Relaxed surfaces of MgNi3 (Pm-3m)

Miller indices refer to the conventional cell with roughly a = 3.6 Å. A slab's termination, or an adsorbate's site, needn't be the most stable one. Unless it was free, the lattice is the bulk crystal's, which may come from another functional.

A (111) slab (5 Mg and 15 Ni atoms, net moment 7.5 μB), relaxed in r2SCAN+rVV10:
20
Lattice="5.084 0 0 2.542 4.4029 0 0 0 22.6222" pbc="T T F"
Mg 0 0 6.819
Ni 2.542 0.019 7.289
Ni 1.288 2.192 7.289
Ni 3.796 2.192 7.289
Ni 1.228 0.709 9.21
Ni 3.856 0.709 9.21
Ni 2.542 2.985 9.21
Mg 5.084 2.935 9.299
Mg 2.542 1.468 11.311
Ni 5.084 1.468 11.311
Ni 3.813 3.669 11.311
Ni 6.355 3.669 11.311
Mg 0 0 13.323
Ni 3.856 2.226 13.412
Ni 6.312 2.226 13.412
Ni 5.084 4.353 13.412
Ni 1.288 0.743 15.333
Ni 3.796 0.743 15.333
Ni 2.542 2.916 15.333
Mg 5.084 2.935 15.803

A (221) slab (9 Mg and 27 Ni atoms, net moment 13.7 μB), relaxed in r2SCAN+rVV10:
36
Lattice="5.084 0 0 2.542 7.6261 0 0 0 25.1049" pbc="T T F"
Ni 5.024 1.028 7.546
Mg 5.012 6.939 7.513
Ni 2.47 6.476 7.92
Mg 2.469 2.443 8.519
Ni 3.828 4.687 8.521
Ni 6.196 4.687 8.521
Ni 5.012 2.658 9.085
Ni 1.191 0.412 9.523
Ni 3.755 0.414 9.519
Ni 5.013 6.027 10.157
Mg 2.471 5.935 10.28
Ni 3.695 3.768 10.759
Ni 6.33 3.767 10.758
Ni 2.471 1.682 11.232
Mg 5.013 1.654 11.393
Ni 3.747 7.223 11.985
Ni 6.279 7.223 11.985
Ni 2.471 5.084 12.552
Mg 5.013 5.084 12.552
Ni 1.195 2.945 13.12
Ni 3.747 2.945 13.12
Mg 2.471 0.888 13.712
Ni 5.013 0.86 13.873
Ni 3.695 6.401 14.346
Ni 6.33 6.401 14.347
Mg 2.471 4.233 14.825
Ni 5.013 4.141 14.948
Ni 1.213 2.128 15.586
Ni 3.733 2.13 15.582
Ni 5.012 7.51 16.02
Mg 5.011 0.099 16.586
Ni 3.828 5.481 16.584
Ni 6.196 5.481 16.584
Ni 2.47 3.692 17.185
Ni 2.482 1.514 17.559
Mg 5.012 3.229 17.592

A (100) slab (3 Mg and 9 Ni atoms, net moment 4.4 μB), relaxed in r2SCAN+rVV10 with the first 4 atoms held:
12
Lattice="3.595 0 0 0 3.595 0 0 0 23.3074" pbc="T T F"
Ni 1.797 0 10.755
Ni 0 1.797 10.755
Mg 0 0 12.552
Ni 1.797 1.797 12.552
Ni 1.797 0 7.185
Ni 0 1.797 7.185
Ni 1.797 1.797 8.889
Mg 0 0 8.986
Ni 1.797 0 14.371
Ni 0 1.797 14.371
Ni 1.797 1.797 15.864
Mg 0 0 16.443

A (310) slab (18 Mg and 54 Ni atoms, net moment 27 μB), relaxed in r2SCAN+rVV10:
72
Lattice="7.1899 0 0 0 11.3683 0 0 0 24.5514" pbc="T T F"
Ni 1.797 2.766 7.225
Ni 1.797 9.864 7.409
Mg 3.619 7.923 7.537
Mg 7.166 7.923 7.537
Ni 3.935 1.918 7.798
Ni 6.849 1.918 7.798
Ni 1.797 0.654 8.294
Ni 5.392 0.133 8.395
Mg 3.668 4.488 8.479
Mg 7.117 4.488 8.479
Ni 1.797 6.296 8.49
Ni 5.392 6.516 8.739
Ni 0.097 10.265 8.872
Ni 3.498 10.265 8.872
Ni 5.392 8.817 9.25
Ni 1.797 8.506 9.391
Ni 5.392 2.796 9.476
Ni 1.797 2.87 9.481
Ni 0.079 6.764 9.991
Ni 3.516 6.764 9.991
Mg 0.006 1.137 10.071
Mg 3.589 1.137 10.071
Ni 5.392 4.998 10.521
Ni 1.797 5.052 10.536
Ni 1.797 10.79 10.598
Ni 5.392 10.818 10.668
Ni 0.014 3.45 11.092
Ni 3.581 3.45 11.092
Mg 3.613 9.047 11.122
Mg 7.172 9.047 11.122
Ni 5.392 7.335 11.624
Ni 1.797 1.752 11.723
Ni 1.797 7.383 11.724
Ni 5.392 1.736 11.754
Ni 0 0 12.276
Ni 3.595 0 12.276
Mg 0 5.684 12.276
Mg 3.595 5.684 12.276
Ni 5.392 3.986 12.828
Ni 1.797 9.632 12.797
Ni 5.392 9.616 12.829
Ni 1.797 4.033 12.928
Mg 0.018 2.322 13.429
Mg 3.577 2.322 13.429
Ni 3.609 7.919 13.459
Ni 7.176 7.919 13.459
Ni 1.797 0.551 13.884
Ni 5.392 0.578 13.953
Ni 5.392 6.316 14.015
Ni 1.797 6.37 14.03
Mg 3.601 10.231 14.48
Mg 7.184 10.231 14.48
Ni 3.674 4.604 14.56
Ni 7.111 4.604 14.56
Ni 5.392 8.498 15.07
Ni 1.797 8.573 15.075
Ni 5.392 2.862 15.161
Ni 1.797 2.551 15.301
Ni 3.692 1.103 15.679
Ni 7.093 1.103 15.679
Ni 1.797 4.852 15.813
Ni 5.392 5.072 16.061
Mg 0.073 6.88 16.072
Mg 3.522 6.88 16.072
Ni 1.797 11.236 16.157
Ni 5.392 10.714 16.258
Ni 0.341 9.45 16.754
Ni 3.254 9.45 16.754
Mg 0.024 3.445 17.014
Mg 3.571 3.445 17.014
Ni 5.392 1.504 17.142
Ni 5.392 8.603 17.327

A (211) slab (14 Mg and 42 Ni atoms, net moment 21.1 μB), relaxed in r2SCAN+rVV10:
56
Lattice="5.084 0 0 0 12.4533 0 0 0 24.5935" pbc="T T F"
Mg 0 12.357 7.053
Ni 2.542 0.459 7.544
Ni 1.167 2.193 8.03
Ni 3.917 2.193 8.03
Ni 1.259 8.174 8.064
Ni 3.825 8.174 8.064
Mg 2.542 4.359 8.217
Mg 2.542 10.409 8.259
Ni 0 10.235 8.682
Ni 0 4.219 8.785
Ni 1.251 6.221 9.402
Ni 3.833 6.221 9.402
Ni 1.207 12.364 9.369
Ni 3.877 12.364 9.369
Ni 2.542 2.121 10.027
Ni 2.542 8.347 10.083
Mg 0 2.024 10.19
Mg 0 8.281 10.206
Ni 1.32 4.139 10.77
Ni 3.764 4.139 10.77
Ni 1.312 10.38 10.784
Ni 3.772 10.38 10.784
Mg 2.542 0.04 11.563
Ni 0 6.187 11.595
Mg 2.542 6.25 11.59
Ni 0 12.42 11.606
Ni 1.271 2.076 12.297
Ni 3.813 2.076 12.297
Ni 1.271 8.302 12.297
Ni 3.813 8.302 12.297
Mg 0 4.112 13.03
Ni 2.542 4.184 12.988
Mg 0 10.354 13.003
Ni 2.542 10.417 12.998
Ni 1.222 0.012 13.824
Ni 3.862 0.012 13.824
Ni 1.23 6.225 13.809
Ni 3.854 6.225 13.809
Mg 2.542 2.127 14.403
Mg 2.542 8.324 14.388
Ni 0 8.257 14.51
Ni 0 2.03 14.566
Ni 1.335 4.241 15.225
Ni 3.749 4.241 15.225
Ni 1.291 10.383 15.192
Ni 3.793 10.383 15.192
Ni 2.542 12.385 15.809
Ni 2.542 6.369 15.912
Mg 0 6.195 16.335
Mg 0 12.246 16.377
Ni 1.283 8.43 16.529
Ni 3.801 8.43 16.529
Ni 1.375 1.958 16.563
Ni 3.709 1.958 16.563
Ni 0 3.692 17.05
Mg 2.542 4.248 17.541

A (221) slab (9 Mg and 27 Ni atoms, net moment 13.4 μB), relaxed in r2SCAN+rVV10 with the first 16 atoms held:
36
Lattice="5.084 0 0 2.542 7.6261 0 0 0 24.5057" pbc="T T F"
Mg 2.542 5.931 10.156
Ni 5.084 5.931 10.156
Ni 1.271 3.813 10.755
Ni 3.813 3.813 10.755
Ni 2.542 1.695 11.354
Mg 5.084 1.695 11.354
Ni 3.813 7.202 11.953
Ni 6.355 7.202 11.953
Ni 2.542 5.084 12.552
Mg 5.084 5.084 12.552
Ni 1.271 2.966 13.152
Ni 3.813 2.966 13.152
Mg 2.542 0.847 13.751
Ni 5.084 0.847 13.751
Ni 3.813 6.355 14.35
Ni 6.355 6.355 14.35
Ni 1.199 1.178 7.352
Ni 3.885 1.178 7.352
Mg 5.084 6.641 7.398
Ni 2.542 6.773 7.855
Ni 3.85 4.693 8.448
Ni 6.318 4.693 8.448
Mg 2.542 2.59 8.922
Ni 5.084 2.603 8.921
Ni 1.318 0.392 9.545
Ni 3.766 0.392 9.545
Mg 2.542 4.232 14.845
Ni 5.084 4.152 14.966
Ni 1.278 2.096 15.559
Ni 3.806 2.096 15.559
Ni 5.084 7.549 16.074
Mg 5.084 0.045 16.409
Ni 3.869 5.434 16.612
Ni 6.299 5.434 16.612
Ni 2.542 3.459 17.117
Mg 5.084 3.24 17.52

A (211) slab (7 Mg and 21 Ni atoms, net moment 10.6 μB), relaxed in r2SCAN+rVV10 with the first 12 atoms held:
28
Lattice="5.084 0 0 0 6.2267 0 0 0 23.8596" pbc="T T F"
Ni 1.271 2.076 10.095
Ni 3.813 2.076 10.095
Mg 0 4.151 10.829
Ni 2.542 4.151 10.829
Ni 1.271 0 11.563
Ni 3.813 0 11.563
Ni 0 2.076 12.297
Mg 2.542 2.076 12.297
Ni 1.271 4.151 13.031
Ni 3.813 4.151 13.031
Mg 0 0 13.764
Ni 2.542 0 13.764
Ni 1.262 6.155 7.347
Ni 3.822 6.155 7.347
Mg 0 2.185 7.594
Ni 2.542 2.007 8.022
Ni 1.315 4.113 8.634
Ni 3.769 4.113 8.634
Ni 0 0.051 9.364
Mg 2.542 6.202 9.455
Ni 1.221 2.118 14.508
Ni 3.863 2.118 14.508
Ni 0 4.179 15.147
Mg 2.542 4.138 15.484
Ni 1.174 0.023 15.888
Ni 3.91 0.023 15.888
Ni 2.542 1.749 16.423
Mg 0 2.259 16.874

A (311) slab (10 Mg and 30 Ni atoms, net moment 15.4 μB), relaxed in r2SCAN+rVV10:
40
Lattice="5.084 0 0 2.542 8.4309 0 0 0 24.0753" pbc="T T F"
Mg 2.542 8.316 6.988
Ni 1.295 4.12 7.301
Ni 3.789 4.12 7.301
Ni 2.542 0.301 7.595
Mg 5.084 6.222 7.923
Ni 1.179 1.985 8.23
Ni 3.905 1.985 8.23
Ni 2.542 6.001 8.296
Ni 3.742 7.967 9.314
Ni 6.426 7.967 9.314
Mg 2.542 3.786 9.439
Ni 5.084 3.918 9.353
Ni 2.542 1.484 10.356
Mg 5.084 1.535 10.406
Ni 3.841 5.76 10.39
Ni 6.327 5.76 10.39
Ni 1.267 3.438 11.524
Ni 3.817 3.438 11.524
Ni 2.542 7.66 11.518
Mg 5.084 7.672 11.506
Ni 1.267 1.161 12.551
Ni 3.817 1.161 12.551
Mg 2.542 5.358 12.569
Ni 5.084 5.37 12.558
Ni 2.542 3.115 13.72
Mg 5.084 3.063 13.67
Ni 3.785 7.269 13.686
Ni 6.383 7.269 13.686
Mg 2.542 0.812 14.636
Ni 5.084 0.681 14.723
Ni 3.884 5.063 14.761
Ni 6.284 5.063 14.761
Ni 1.179 2.613 15.845
Ni 3.905 2.613 15.845
Ni 5.084 7.028 15.779
Mg 2.542 6.807 16.152
Ni 2.542 4.298 16.481
Ni 1.295 0.479 16.774
Ni 3.789 0.479 16.774
Mg 5.084 4.713 17.087
